Relaxed structures from a DFT study of an O vacancy near the interface of Hf0.5Zr0.5O2/SiO2 on Si(001)

They can include metastable forms and reference structures, such as a clean host or a free molecule. Learned potentials proposed many of the starting structures, and made any amorphous part.

A reaction's end (H5Hf17O129Si122Zr16, charge +1), relaxed in r2SCAN:
289
Lattice="10.8885 0 0 0 10.8885 0 1.0861 -0.355 38.0228" pbc="T T T"
O 2.839 2.745 0.122
O 8.303 8.126 0.182
Si 4.022 3.865 0.287
Si 9.449 9.278 0.271
Si 1.585 1.74 0.414
Si 1.995 7.059 0.392
Si 4.088 9.399 0.413
Si 7.194 6.978 0.498
Si 7.501 1.808 0.578
Si 9.169 3.588 0.6
Si 0.227 8.156 1.547
Si 2.814 0.062 1.612
Si 8.471 0.029 1.72
Si 5.659 2.79 1.652
Si 3.019 5.471 1.727
Si 5.618 8.204 1.734
Si 0.09 2.774 1.845
Si 8.299 5.394 1.797
Si 4.252 1.392 2.976
Si 9.767 6.807 3.001
Si 1.512 9.547 2.999
Si 7.013 9.584 3.044
Si 1.541 4.17 3.069
Si 4.328 6.82 3.129
Si 9.768 1.311 3.194
Si 6.909 4.118 3.156
Si 5.607 0.04 4.382
Si 8.328 2.721 4.439
Si 2.906 2.752 4.375
Si 0.194 5.503 4.441
Si 2.892 8.204 4.385
Si 8.381 8.18 4.368
Si 0.237 -0.037 4.494
Si 5.627 5.482 4.533
Si 1.582 1.39 5.789
Si 6.954 1.381 5.78
Si 4.226 4.099 5.798
Si 9.707 4.109 5.776
Si 1.543 6.864 5.782
Si 7.033 6.854 5.806
Si 9.708 9.516 5.793
Si 4.259 9.561 5.763
Si 8.333 0.015 7.11
Si 5.606 2.748 7.137
Si 11.074 2.745 7.131
Si 2.882 5.489 7.132
Si 5.634 8.209 7.136
Si 2.923 0.036 7.161
Si 8.365 5.468 7.165
Si 11.065 8.178 7.162
Si 4.278 1.403 8.527
Si 9.685 1.38 8.474
Si 1.53 4.136 8.49
Si 6.966 4.103 8.497
Si 4.26 6.83 8.489
Si 9.712 6.83 8.54
Si 1.536 9.551 8.5
Si 6.994 9.57 8.502
Si 11.021 0.002 9.834
Si 8.313 2.725 9.848
Si 2.911 2.804 9.844
Si 5.658 0.048 9.868
Si 5.61 5.466 9.858
Si 11.065 5.462 9.884
Si 2.913 8.199 9.854
Si 8.334 8.206 9.877
Si 1.512 1.406 11.091
Si 9.649 4.101 11.192
Si 1.545 6.844 11.219
Si 6.947 6.846 11.212
Si 4.308 9.564 11.193
Si 6.992 1.38 11.287
Si 4.274 4.13 11.273
Si 9.669 9.566 11.276
Si 2.92 0.106 12.41
Si 11.005 2.677 12.461
Si 5.636 2.751 12.649
Si 2.919 5.538 12.609
Si 8.303 5.49 12.551
Si 5.635 8.211 12.619
Si 11.07 8.196 12.584
Si 8.291 -0.008 12.709
Si 1.482 4.069 13.727
Si 1.618 9.632 13.764
Si 4.243 1.336 13.929
Si 9.683 6.833 13.926
Si 9.719 1.359 13.98
Si 6.973 4.162 13.997
Si 4.206 6.958 14.038
Si 6.952 9.506 14.148
Si 2.584 2.533 15.06
Si 10.885 5.212 15.085
Si 0.51 0.21 15.186
Si 8.653 3.034 15.215
Si 3.243 8.809 15.231
Si 5.057 10.43 15.244
Si 5.806 5.796 15.275
Si 8.18 7.865 15.439
O 1.53 1.411 15.62
O 9.789 4.126 15.726
O 7.005 6.784 15.799
H 0.781 5.854 16.166
O 3.015 3.325 16.417
H 5.334 -0.028 16.647
O 8.009 2.348 16.561
O 11.174 10.292 16.607
O 5.028 5.377 16.652
O 2.475 8.698 16.717
O 8.879 8.149 16.916
Si 1.264 9.397 17.558
Si 2.507 3.389 17.944
O 0.971 3.966 18.038
O 9.959 5.964 18.001
Si 7.753 2.828 18.075
O 6.399 3.717 18.128
Si 5.157 4.76 18.116
Si 9.745 7.567 18.157
O 11.198 8.269 18.227
O 2.625 1.928 18.607
O 9.136 3.546 18.585
O 3.692 4.277 18.636
Si 10.44 4.54 18.616
O 1.925 10.277 18.754
O 7.384 1.581 19.013
O 5.623 5.838 19.254
Si 2.048 0.782 19.57
O 8.948 7.853 19.58
O 11.447 1.306 19.979
O 6.629 10.157 20.037
O 10.736 4.798 20.189
Si 7.491 0.634 20.299
O 9.089 0.34 20.485
H 7.563 4.719 20.58
Si 6.224 5.36 20.676
O 2.932 0.614 20.917
Si 10.358 1.087 21.118
Si 9.157 8.022 21.174
Hf 5.985 8.866 21.346
O 5.319 4.223 21.43
O 6.375 6.732 21.509
O 10.37 8.894 21.628
O 7.056 1.304 21.699
O 3.295 5.785 21.719
O 10.062 2.506 21.949
O 9.196 6.525 21.907
Zr 10.062 4.565 21.959
O 4.153 8.274 21.964
O 7.861 8.624 22.06
O 2.914 3.156 22.235
Si 3.935 4.392 22.237
O 1.566 7.688 22.226
O 10.941 0.293 22.411
Si 3.04 7.201 22.445
O 5.38 10.341 22.627
Hf 3.212 1.041 22.823
O 11.534 4.928 23.163
Zr 0.685 9.226 23.187
O 2.576 9.991 23.342
Zr 7.643 6.709 23.39
Hf 6.613 0.877 23.595
O 4.944 1.98 23.659
O 1.631 1.813 23.775
O 6.576 5.049 23.828
O 3.922 4.62 23.893
O 8.997 4.874 23.909
O 8.466 1.961 24.049
Hf 10.479 1.531 24.054
O 3.383 7.212 24.114
O 5.923 7.643 24.094
Zr 4.454 9.226 24.193
Hf 1.967 3.797 24.277
O 11.524 7.795 24.759
O 10.686 10.607 24.827
Zr 10.499 5.988 24.913
O 8.813 7.443 24.86
O 6.298 10.157 24.929
Hf 5.107 5.939 25.031
O 3.767 0.333 25.13
Zr 7.586 3.619 25.063
O 11.046 3.146 25.292
O 6.647 1.685 25.606
O 1.477 5.454 25.58
Zr 4.624 2.203 25.851
O 5.663 4.038 25.926
O 2.772 3.006 25.978
Hf 2.223 7.32 26.093
O 3.765 8.771 26.115
O 6.778 6.265 26.354
O 3.854 6.043 26.57
O 8.671 9.733 26.603
O 9.82 5.965 26.735
Zr 6.858 10.613 26.831
O 1.498 0.794 26.918
Hf 8.343 7.586 26.89
Hf 10.569 10.436 26.882
O 8.06 3.742 26.959
O 1.308 9.116 26.95
Zr 3.054 10.469 27
O 9.974 1.482 27.079
Hf 0.96 2.729 27.244
O 4.789 0.82 27.42
O 6.568 8.76 27.637
Zr 6.541 4.905 27.938
O 1.978 6.886 28.131
O 9.991 7.904 28.148
O 7.347 1.107 28.252
O 10.428 3.916 28.294
O 4.963 3.572 28.395
O 2.289 3.743 28.402
Hf 8.921 2.486 28.476
Zr 3.396 5.455 28.574
O 8.039 6.177 28.628
Hf 9.967 5.84 28.903
O 5.261 6.355 28.931
O 10.636 10.332 28.949
O 2.796 9.714 28.979
Zr 0.86 8.498 29.089
Zr 5.662 1.849 29.286
O 0.933 1.856 29.416
O 7.334 3.457 29.466
Hf 5.81 8.294 29.482
O 5.467 10.446 29.731
O 3.769 1.485 29.948
O 11.13 6.898 30.22
Hf 2.377 2.93 30.3
O 9.289 1.876 30.363
O 2.972 5.051 30.458
O 7.413 8.172 30.471
Hf 3.667 10.35 30.614
Zr 10.914 0.479 30.697
O 9.562 4.688 30.816
O 4.442 8.447 30.969
O 0.902 9.348 30.998
O 5.85 2.528 31.321
Zr 7.935 3.247 31.51
O 1.999 0.858 31.673
O 1.054 3.679 31.713
Si 10.59 4.502 32.046
Si 7.736 8.39 32.041
O 3.493 3.328 32.177
O 7.088 4.956 32.15
O 2.417 7.199 32.343
O 9.197 7.825 32.296
Hf 11.187 7.852 32.268
O 9.897 0.119 32.4
O 7.494 9.944 32.388
Si 4.848 2.585 32.612
Zr 2.535 5.162 32.58
O 7.791 1.691 32.712
O 11.242 5.801 32.734
O 3.23 9.824 32.765
O 6.518 7.597 32.864
Si 8.412 0.24 33.03
O 4.309 1.082 32.96
O 4.746 5.94 33.048
Si 2.783 0.466 33.075
O 9.758 3.587 33.136
Hf 4.077 7.942 33.058
Si 6.394 5.942 33.196
O 5.454 3.317 33.933
O 11.206 8.732 34.029
O 1.948 0.773 34.384
O 2.45 5.212 34.529
O 8.244 0.061 34.645
O 7.205 5.823 34.598
Si 9.987 3.433 34.809
O 3.422 7.624 34.902
O 11.514 2.875 35.124
O 8.784 2.507 35.319
O 9.267 7.467 35.32
O 3.489 2.545 35.389
O 9.652 4.912 35.352
Si 1.962 1.952 35.517
Si 5.115 2.807 35.469
Si 10.755 8.152 35.464
O 6.195 1.577 35.612
Si 8.502 6.058 35.567
Si 2.448 6.472 35.553
Si 7.806 1.246 35.657
O 11.827 6.994 35.817
O 5.435 3.825 36.699
O 10.805 9.241 36.691
O 1.865 1.27 36.979
O 2.872 5.9 37.007
O 7.878 5.992 37.059
O 8.16 0.796 37.151
H 5.818 9.614 37.22
H 10.731 3.642 37.284
O 4.087 7.91 37.958

A reaction's end (H5Hf17O129Si122Zr16, charge +1), relaxed in r2SCAN:
289
Lattice="10.8885 0 0 0 10.8885 0 1.0861 -0.355 38.0228" pbc="T T T"
O 2.846 2.736 0.131
O 8.311 8.118 0.193
Si 4.027 3.859 0.289
Si 9.456 9.272 0.272
Si 1.588 1.735 0.414
Si 2.001 7.053 0.389
Si 4.096 9.392 0.421
Si 7.2 6.971 0.501
Si 7.506 1.803 0.575
Si 9.176 3.583 0.605
Si 2.82 0.057 1.617
Si 0.235 8.151 1.55
Si 8.477 0.024 1.722
Si 5.666 2.785 1.655
Si 3.025 5.465 1.729
Si 5.627 8.197 1.742
Si 8.306 5.388 1.803
Si 0.096 2.768 1.851
Si 4.262 1.385 2.981
Si 9.777 6.8 3.006
Si 1.522 9.538 3.004
Si 1.551 4.162 3.075
Si 4.336 6.811 3.134
Si 7.024 9.577 3.051
Si 9.777 1.302 3.198
Si 6.918 4.109 3.162
Si 5.619 0.032 4.389
Si 2.918 2.744 4.383
Si 8.339 2.713 4.446
Si 0.205 5.495 4.448
Si 2.903 8.196 4.392
Si 8.393 8.172 4.376
Si 5.637 5.473 4.54
Si 0.247 10.844 4.5
Si 1.595 1.38 5.798
Si 6.968 1.371 5.789
Si 4.239 4.09 5.809
Si 9.72 4.099 5.784
Si 7.046 6.844 5.814
Si 1.557 6.854 5.79
Si 9.722 9.506 5.803
Si 4.272 9.551 5.772
Si 8.348 0.006 7.122
Si 5.622 2.737 7.148
Si 11.088 2.735 7.142
Si 2.897 5.48 7.144
Si 5.647 8.199 7.148
Si 2.937 0.025 7.171
Si 8.379 5.458 7.174
Si 11.08 8.168 7.173
Si 4.297 1.39 8.537
Si 9.701 1.369 8.489
Si 1.547 4.125 8.502
Si 6.983 4.091 8.51
Si 4.276 6.82 8.505
Si 9.729 6.818 8.55
Si 1.553 9.539 8.513
Si 7.011 9.558 8.514
Si 11.04 -0.011 9.848
Si 5.676 0.035 9.882
Si 8.331 2.714 9.866
Si 2.932 2.792 9.853
Si 5.628 5.454 9.873
Si 11.084 5.452 9.898
Si 2.93 8.189 9.874
Si 8.352 8.192 9.889
Si 1.538 1.393 11.101
Si 9.672 4.09 11.208
Si 1.562 6.831 11.24
Si 6.968 6.832 11.228
Si 4.329 9.553 11.213
Si 7.009 1.367 11.304
Si 4.293 4.115 11.287
Si 9.687 9.549 11.288
Si 2.945 0.1 12.43
Si 11.036 2.665 12.469
Si 2.939 5.52 12.627
Si 8.327 5.479 12.571
Si 5.657 8.195 12.638
Si 11.086 8.184 12.606
Si 8.311 -0.027 12.722
Si 5.652 2.737 12.67
Si 1.504 4.052 13.75
Si 1.644 9.621 13.777
Si 4.259 1.328 13.963
Si 9.754 1.338 13.975
Si 7.002 4.14 14.016
Si 9.701 6.82 13.956
Si 4.228 6.938 14.057
Si 6.97 9.491 14.169
Si 2.601 2.528 15.104
Si 10.904 5.192 15.106
Si 0.537 0.198 15.202
Si 8.688 2.997 15.218
Si 3.258 8.787 15.248
Si 5.836 5.777 15.287
Si 5.073 10.413 15.268
Si 8.197 7.854 15.47
O 1.547 1.402 15.661
O 9.814 4.094 15.739
O 7.017 6.773 15.849
H 0.802 5.825 16.19
O 8.059 2.265 16.548
O 3.027 3.333 16.464
O 11.182 10.259 16.607
H 5.353 -0.052 16.672
O 5.079 5.354 16.689
O 2.478 8.658 16.724
O 8.875 8.137 16.957
Si 1.272 9.37 17.566
Si 2.521 3.389 17.995
O 9.947 5.937 17.989
Si 7.797 2.726 18.067
O 6.415 3.59 18.083
O 0.999 3.986 18.104
Si 5.203 4.632 18.099
Si 9.756 7.541 18.187
O 11.206 8.246 18.247
O 2.636 1.926 18.639
O 9.156 3.489 18.56
Si 10.43 4.524 18.639
O 3.748 4.258 18.687
O 1.95 10.266 18.735
H 6.437 6.376 18.82
O 7.402 1.487 18.996
O 5.834 5.743 19.24
Si 2.043 0.759 19.575
O 8.946 7.786 19.611
O 11.429 1.262 19.951
O 6.619 10.074 20.047
O 10.655 4.811 20.21
Si 7.491 0.55 20.299
O 9.088 0.26 20.464
O 2.92 0.588 20.918
Si 6.627 5.144 20.942
Si 10.339 1.042 21.095
Si 9.195 8.037 21.204
O 5.332 4.212 21.392
Hf 5.995 8.827 21.418
O 6.426 6.708 21.467
O 10.424 8.939 21.539
O 7.06 1.237 21.688
O 3.278 5.776 21.693
O 10 2.461 21.893
Zr 9.853 4.517 21.921
O 4.133 8.26 21.912
O 9.296 6.597 22.019
O 7.901 8.639 22.092
O 2.932 3.152 22.195
Si 3.951 4.394 22.201
O 1.549 7.669 22.229
O 10.937 0.288 22.402
Si 3.031 7.192 22.421
O 5.344 10.348 22.639
Hf 3.208 1.049 22.815
O 11.387 4.826 23.141
Zr 0.681 9.23 23.164
O 2.564 9.987 23.331
Zr 7.644 6.718 23.398
Hf 6.599 0.875 23.6
O 1.613 1.823 23.73
O 4.938 1.988 23.654
O 6.523 5.061 23.812
O 3.901 4.629 23.861
O 8.924 4.897 23.95
Hf 10.458 1.545 24.023
O 8.44 1.989 24.035
O 5.903 7.668 24.031
O 3.377 7.221 24.094
Hf 1.93 3.815 24.212
Zr 4.423 9.242 24.199
O 11.508 7.825 24.745
O 10.666 10.633 24.818
Zr 10.482 6.011 24.854
O 8.802 7.482 24.858
O 6.282 10.162 24.933
Hf 5.076 5.955 25.002
O 3.746 0.336 25.121
Zr 7.546 3.634 25.058
O 11.037 3.121 25.285
O 1.462 5.472 25.502
O 6.625 1.691 25.606
Zr 4.594 2.218 25.839
O 2.744 3.02 25.932
O 5.629 4.053 25.92
Hf 2.196 7.324 26.079
O 3.745 8.771 26.113
O 6.76 6.282 26.323
O 3.825 6.048 26.552
O 8.657 9.751 26.604
O 9.831 5.985 26.699
Zr 6.844 10.628 26.833
O 1.491 0.801 26.92
Hf 8.336 7.598 26.875
O 1.295 9.125 26.946
Hf 10.556 10.449 26.87
O 8.037 3.754 26.953
Zr 3.042 10.474 27.001
O 9.964 1.489 27.091
Hf 0.947 2.736 27.212
O 4.765 0.838 27.414
O 6.556 8.769 27.632
Zr 6.524 4.923 27.921
O 1.937 6.872 28.108
O 9.978 7.915 28.138
O 7.331 1.125 28.251
O 10.421 3.927 28.276
O 4.948 3.591 28.393
O 2.282 3.74 28.382
Hf 8.909 2.506 28.471
Zr 3.378 5.458 28.556
O 8.035 6.182 28.601
Hf 9.966 5.853 28.874
O 5.242 6.37 28.913
O 10.627 10.337 28.944
O 2.788 9.711 28.976
Zr 0.846 8.508 29.08
Zr 5.648 1.868 29.278
O 0.919 1.865 29.422
O 7.318 3.474 29.463
Hf 5.799 8.303 29.475
O 5.454 10.451 29.721
O 3.758 1.492 29.947
O 11.113 6.91 30.212
Hf 2.365 2.937 30.289
O 9.272 1.886 30.357
O 2.952 5.061 30.444
O 7.401 8.17 30.469
Hf 3.657 10.356 30.609
Zr 10.902 0.487 30.689
O 9.555 4.692 30.806
O 4.437 8.455 30.97
O 0.896 9.356 30.993
O 5.842 2.536 31.318
Zr 7.926 3.257 31.501
O 1.991 0.863 31.674
O 1.049 3.687 31.71
Si 10.582 4.509 32.036
Si 7.725 8.4 32.036
O 3.488 3.341 32.169
O 7.086 4.966 32.154
O 2.41 7.207 32.339
O 9.188 7.841 32.297
Hf 11.178 7.86 32.258
O 9.888 0.128 32.397
O 7.483 9.956 32.376
Si 4.84 2.595 32.608
Zr 2.526 5.17 32.569
O 7.784 1.703 32.712
O 11.233 5.809 32.724
O 3.227 9.832 32.766
O 6.512 7.607 32.868
Si 8.402 0.25 33.023
O 4.3 1.095 32.963
O 4.742 5.949 33.046
Si 2.776 0.474 33.073
O 9.757 3.595 33.133
Hf 4.071 7.949 33.053
Si 6.389 5.952 33.196
O 5.446 3.323 33.933
O 11.204 8.73 34.029
O 1.945 0.777 34.386
O 2.443 5.216 34.521
O 8.235 0.064 34.638
O 7.198 5.832 34.602
Si 9.985 3.437 34.802
O 3.417 7.629 34.901
O 11.512 2.88 35.128
O 8.787 2.507 35.318
O 9.264 7.468 35.327
O 3.486 2.55 35.397
O 9.647 4.913 35.354
Si 1.96 1.956 35.518
Si 5.112 2.811 35.467
Si 2.446 6.473 35.547
Si 10.755 8.15 35.463
O 6.194 1.583 35.612
Si 8.498 6.059 35.567
Si 7.804 1.249 35.653
O 11.825 6.992 35.823
O 5.434 3.824 36.703
O 10.806 9.238 36.695
O 1.865 1.273 36.982
O 2.875 5.901 37.002
O 8.161 0.797 37.148
O 7.879 5.99 37.064
H 5.829 9.609 37.231
H 10.74 3.643 37.292
O 4.097 7.904 37.966

A reaction's end (H5Hf17O129Si122Zr16, charge +1), relaxed in HSE06:
289
Lattice="10.8885 0 0 0 10.8885 0 1.0861 -0.355 38.0228" pbc="T T T"
O 2.838 2.729 0.148
O 8.302 8.118 0.209
Si 4.018 3.847 0.301
Si 9.449 9.266 0.284
Si 1.585 1.726 0.427
Si 1.992 7.055 0.397
Si 4.083 9.394 0.434
Si 7.191 6.973 0.509
Si 7.495 1.799 0.596
Si 9.157 3.575 0.629
Si 2.809 0.055 1.631
Si 0.224 8.146 1.56
Si 8.465 0.016 1.729
Si 5.652 2.779 1.669
Si 3.012 5.461 1.729
Si 5.613 8.194 1.747
Si 8.289 5.387 1.813
Si 0.085 2.76 1.855
Si 4.246 1.383 2.99
Si 9.762 6.798 3.009
Si 1.505 9.537 3.009
Si 1.536 4.161 3.073
Si 4.321 6.807 3.134
Si 7.008 9.574 3.053
Si 9.762 1.299 3.2
Si 6.9 4.11 3.166
Si 5.602 0.03 4.388
Si 2.899 2.745 4.38
Si 8.322 2.712 4.44
Si 0.188 5.492 4.444
Si 2.887 8.194 4.388
Si 8.376 8.17 4.373
Si 5.618 5.472 4.54
Si 0.23 10.841 4.501
Si 1.575 1.381 5.79
Si 6.949 1.373 5.781
Si 4.218 4.091 5.803
Si 9.701 4.099 5.776
Si 7.027 6.845 5.807
Si 1.537 6.854 5.782
Si 9.701 9.506 5.797
Si 4.253 9.551 5.765
Si 8.327 0.007 7.109
Si 5.599 2.738 7.136
Si 11.067 2.736 7.129
Si 2.875 5.481 7.131
Si 5.628 8.2 7.135
Si 2.917 0.027 7.159
Si 8.359 5.458 7.162
Si 11.059 8.168 7.161
Si 4.271 1.394 8.523
Si 9.678 1.372 8.47
Si 1.522 4.127 8.485
Si 6.959 4.093 8.492
Si 4.254 6.822 8.485
Si 9.706 6.821 8.535
Si 1.53 9.543 8.495
Si 6.988 9.562 8.497
Si 11.014 -0.007 9.824
Si 8.306 2.717 9.841
Si 2.904 2.797 9.835
Si 5.603 5.458 9.848
Si 2.908 8.193 9.847
Si 5.652 0.039 9.86
Si 11.059 5.453 9.876
Si 8.328 8.198 9.868
Si 1.504 1.398 11.079
Si 9.642 4.095 11.181
Si 1.538 6.837 11.207
Si 6.939 6.838 11.198
Si 4.303 9.556 11.184
Si 6.984 1.372 11.277
Si 4.266 4.124 11.26
Si 9.662 9.558 11.263
Si 2.915 0.1 12.394
Si 10.996 2.668 12.446
Si 8.296 5.485 12.535
Si 5.627 2.745 12.633
Si 2.914 5.534 12.594
Si 5.63 8.203 12.606
Si 11.062 8.188 12.568
Si 8.284 -0.018 12.695
Si 1.474 4.063 13.704
Si 1.612 9.625 13.742
Si 4.234 1.331 13.911
Si 9.673 6.828 13.908
Si 9.708 1.351 13.963
Si 6.965 4.157 13.975
Si 4.202 6.952 14.023
Si 6.948 9.493 14.131
Si 2.573 2.529 15.04
Si 10.872 5.2 15.058
Si 0.504 0.204 15.16
Si 8.638 3.026 15.196
Si 3.238 8.806 15.207
Si 5.052 10.422 15.215
Si 5.805 5.79 15.257
Si 8.176 7.857 15.431
O 1.518 1.408 15.583
O 9.774 4.118 15.69
O 7 6.778 15.778
H 0.759 5.834 16.148
O 2.986 3.319 16.402
O 7.995 2.353 16.549
H 5.331 -0.042 16.618
O 5.038 5.361 16.635
O 11.178 10.293 16.583
O 2.477 8.705 16.695
O 8.874 8.132 16.91
Si 1.268 9.404 17.535
Si 2.495 3.391 17.931
O 0.968 3.978 18.048
O 9.976 5.973 18.015
Si 7.751 2.829 18.064
O 6.394 3.711 18.131
Si 5.155 4.753 18.102
Si 9.752 7.572 18.153
O 11.2 8.281 18.206
O 2.607 1.935 18.601
O 9.129 3.558 18.559
O 3.689 4.27 18.61
Si 10.435 4.542 18.622
O 1.928 10.285 18.731
O 7.399 1.585 19.011
O 5.605 5.832 19.245
Si 2.042 0.781 19.558
O 8.974 7.862 19.585
O 11.441 1.288 19.979
O 6.632 10.162 20.037
O 10.704 4.772 20.203
Si 7.492 0.638 20.298
O 9.085 0.343 20.5
H 7.537 4.711 20.56
Si 6.205 5.357 20.666
O 2.927 0.621 20.902
Si 10.36 1.081 21.125
Si 9.154 8.001 21.183
Hf 5.984 8.858 21.334
O 5.302 4.233 21.435
O 6.363 6.723 21.504
O 7.049 1.305 21.695
O 3.284 5.798 21.737
O 10.351 8.862 21.69
O 9.171 6.497 21.899
O 10.071 2.498 21.96
Zr 10.052 4.556 21.974
O 4.162 8.278 21.975
O 7.85 8.596 22.053
O 2.907 3.172 22.247
Si 3.925 4.405 22.248
O 1.578 7.712 22.235
O 10.943 0.284 22.413
Si 3.045 7.216 22.459
O 5.414 10.314 22.639
Hf 3.19 1.045 22.81
O 11.51 4.928 23.173
Zr 0.694 9.231 23.2
O 2.588 9.996 23.34
Zr 7.628 6.702 23.388
Hf 6.615 0.875 23.59
O 4.927 1.954 23.649
O 1.622 1.826 23.763
O 3.92 4.627 23.901
O 8.993 4.875 23.916
O 6.579 5.051 23.857
Hf 10.479 1.538 24.052
O 8.463 1.975 24.058
O 3.385 7.227 24.123
O 5.923 7.634 24.107
Zr 4.461 9.23 24.2
Hf 1.959 3.807 24.289
O 11.512 7.804 24.761
O 10.691 10.619 24.83
Zr 10.487 6.003 24.91
O 8.795 7.426 24.857
O 6.285 10.172 24.951
O 3.76 0.328 25.14
Zr 7.573 3.62 25.079
Hf 5.108 5.935 25.053
O 11.058 3.133 25.302
O 6.637 1.7 25.586
O 1.46 5.469 25.571
Zr 4.614 2.186 25.812
O 5.654 4.029 25.947
O 2.778 3.005 25.973
Hf 2.22 7.327 26.099
O 3.756 8.785 26.111
O 6.765 6.268 26.381
O 3.838 6.049 26.578
O 8.67 9.745 26.605
O 9.82 5.979 26.729
Zr 6.866 10.623 26.837
O 1.505 0.792 26.927
Hf 8.343 7.588 26.893
Hf 10.577 10.444 26.884
O 8.047 3.752 26.966
O 1.314 9.124 26.958
Zr 3.057 10.474 27.006
O 9.983 1.485 27.096
Hf 0.968 2.727 27.258
O 4.778 0.857 27.409
O 6.578 8.785 27.643
Zr 6.547 4.919 27.958
O 1.988 6.9 28.138
O 10.001 7.908 28.142
O 7.328 1.132 28.243
O 10.426 3.922 28.292
O 2.295 3.761 28.403
Hf 8.918 2.495 28.477
O 4.972 3.628 28.464
Zr 3.406 5.469 28.583
O 8.047 6.185 28.629
Hf 9.976 5.851 28.899
O 5.259 6.38 28.928
O 10.65 10.333 28.949
O 2.801 9.726 28.98
Zr 0.863 8.506 29.085
Zr 5.657 1.875 29.285
O 0.946 1.867 29.425
O 7.345 3.464 29.478
Hf 5.815 8.318 29.486
O 5.461 10.461 29.714
O 3.781 1.504 29.955
O 11.131 6.915 30.211
Hf 2.388 2.951 30.301
O 9.297 1.875 30.354
O 2.96 5.07 30.455
O 7.419 8.201 30.474
Hf 3.672 10.368 30.613
Zr 10.921 0.483 30.686
O 9.58 4.677 30.832
O 4.458 8.475 30.979
O 0.902 9.354 30.987
O 5.871 2.52 31.328
Zr 7.949 3.25 31.51
O 2.001 0.857 31.672
O 1.079 3.689 31.729
Si 7.754 8.403 32.04
Si 10.611 4.503 32.058
O 3.52 3.358 32.16
O 7.103 4.943 32.172
O 2.437 7.207 32.346
O 9.212 7.836 32.283
Hf 11.199 7.861 32.266
O 9.912 0.125 32.382
O 7.514 9.951 32.403
Si 4.857 2.593 32.608
Zr 2.551 5.178 32.576
O 7.827 1.702 32.705
O 11.267 5.81 32.72
O 3.24 9.837 32.767
O 4.3 1.099 32.95
O 6.544 7.599 32.859
Si 8.437 0.25 33.029
O 4.77 5.96 33.049
Si 2.782 0.474 33.074
Hf 4.093 7.954 33.061
O 9.792 3.596 33.157
Si 6.415 5.949 33.2
O 5.45 3.309 33.941
O 11.202 8.73 34.034
O 1.95 0.783 34.382
O 2.471 5.233 34.517
O 8.272 0.075 34.643
O 7.22 5.837 34.604
Si 10.007 3.437 34.827
O 3.443 7.637 34.905
O 11.531 2.878 35.154
O 8.808 2.506 35.327
O 9.283 7.46 35.335
O 3.501 2.527 35.405
O 9.656 4.908 35.374
Si 1.973 1.943 35.531
Si 5.123 2.793 35.475
Si 2.469 6.485 35.548
Si 10.767 8.15 35.471
O 6.216 1.575 35.604
Si 8.511 6.059 35.581
Si 7.826 1.251 35.661
O 11.85 7.003 35.812
O 5.437 3.796 36.715
O 10.809 9.225 36.708
O 1.879 1.253 36.987
O 2.882 5.913 37.004
O 7.88 5.997 37.068
O 8.164 0.808 37.158
H 5.811 9.61 37.242
H 10.706 3.626 37.308
O 4.079 7.913 37.985
